Relaxed structures from a DFT study of one Ar atom on free-standing monolayer h-BN with a four-atom hole (one N and its three neighbours) whose 6 rim atoms are replaced by O

They can include metastable forms, forms that only their symmetry keeps from distorting, and reference structures, such as a clean host or a free molecule. Many lattices were held, and may come from another functional. Learned potentials proposed many of the starting structures, and made any amorphous part.

A sheet (1 Ar, 33 B, 29 N and 6 O atoms), relaxed in r2SCAN+rVV10:
69
Lattice="14.9898 0 0 -7.4949 12.9816 0 0 0 14" pbc="T T F"
B 3.712 0.671 5.841
B 11.279 0.671 5.846
N 3.685 2.128 5.84
N 11.305 2.128 5.843
N 6.231 2.162 5.847
N 8.759 2.162 5.848
O -1.202 2.253 5.833
O 1.202 2.253 5.832
B 0 2.92 5.841
B 2.437 2.879 5.841
B 4.96 2.863 5.844
B 7.495 2.882 5.846
B 10.031 2.864 5.846
B 12.553 2.879 5.843
N 4.988 4.316 5.846
N 7.495 4.327 5.843
N 10.003 4.316 5.847
B 6.244 5.05 5.845
B 8.747 5.05 5.845
N 6.251 6.505 5.847
N 8.739 6.505 5.847
B 7.495 7.255 5.845
N 7.495 8.727 5.842
B 6.221 9.432 5.845
B 8.77 9.432 5.842
O -6.144 10.814 5.831
O 6.145 10.814 5.837
B -4.966 11.522 5.841
B 4.966 11.522 5.847
O -4.942 12.896 5.831
O 4.943 12.896 5.838
N 7.495 0.002 5.864
B 6.24 0.72 5.856
B 8.75 0.72 5.857
N -2.49 4.326 5.854
N 2.491 4.326 5.853
N 0 4.356 5.859
B 3.744 5.044 5.853
B 11.247 5.044 5.855
B -1.251 5.062 5.864
B 1.251 5.062 5.863
N -1.25 6.498 5.876
N 1.251 6.498 5.876
N 3.75 6.49 5.862
N 11.241 6.49 5.862
B -2.499 7.211 5.873
B 0 7.215 5.88
B 2.5 7.211 5.872
B 4.998 7.218 5.855
B 9.992 7.218 5.855
N -2.492 8.65 5.877
N 2.493 8.65 5.878
N -4.994 8.662 5.854
N 0 8.655 5.886
N 4.994 8.662 5.856
B -3.736 9.367 5.865
B -1.246 9.374 5.882
B 1.247 9.374 5.882
B 3.737 9.367 5.867
N -3.722 10.804 5.86
N -1.242 10.816 5.878
N 1.242 10.816 5.879
N 3.723 10.804 5.865
B -2.485 11.534 5.865
B 0 11.541 5.875
B 2.486 11.534 5.868
N -2.503 12.976 5.855
N 2.504 12.976 5.859
Ar -7.483 12.977 8.169

A sheet (1 Ar, 33 B, 29 N and 6 O atoms), relaxed in r2SCAN+rVV10:
69
Lattice="14.9898 0 0 -7.4949 12.9816 0 0 0 14" pbc="T T F"
O -1.202 2.252 5.846
O 1.203 2.252 5.846
N 7.495 0.001 5.884
B 3.712 0.67 5.861
B 6.241 0.719 5.875
B 8.75 0.719 5.876
B 11.279 0.67 5.864
N 3.685 2.127 5.857
N 11.305 2.127 5.859
N 6.232 2.161 5.865
N 8.759 2.161 5.865
B 0 2.919 5.857
B 2.437 2.878 5.858
B 4.96 2.863 5.862
B 7.495 2.881 5.864
B 10.031 2.862 5.863
B 12.553 2.878 5.859
N -2.49 4.325 5.874
N 2.491 4.325 5.874
N 4.988 4.315 5.865
N 7.495 4.326 5.861
N 10.003 4.315 5.865
N 0 4.355 5.882
B 3.744 5.044 5.875
B 6.244 5.049 5.864
B 8.747 5.049 5.864
B 11.247 5.044 5.875
B -1.25 5.061 5.887
B 1.251 5.061 5.887
N -1.25 6.497 5.903
N 1.251 6.497 5.903
N 3.75 6.489 5.885
N 6.252 6.504 5.867
N 8.739 6.504 5.867
N 11.241 6.489 5.884
B -2.499 7.21 5.898
B 0 7.215 5.91
B 2.5 7.21 5.899
B 4.999 7.217 5.877
B 9.992 7.217 5.876
B 7.495 7.254 5.866
N -2.492 8.649 5.904
N 2.493 8.649 5.905
N -4.994 8.661 5.878
N 0 8.654 5.917
N 4.994 8.661 5.879
N 7.495 8.726 5.863
B -3.736 9.366 5.89
B -1.246 9.373 5.91
B 1.247 9.373 5.911
B 3.737 9.366 5.891
B 6.221 9.431 5.867
B 8.77 9.431 5.865
O -6.144 10.813 5.855
N -3.722 10.803 5.886
N -1.242 10.815 5.904
N 1.242 10.815 5.904
N 3.723 10.803 5.887
O 6.145 10.813 5.86
B -4.966 11.521 5.864
B -2.485 11.533 5.889
B 0 11.54 5.899
B 2.486 11.533 5.89
B 4.966 11.521 5.868
O -4.942 12.895 5.852
O 4.943 12.895 5.859
N -2.503 12.975 5.875
N 2.504 12.975 5.877
Ar 0.015 0.03 8.154
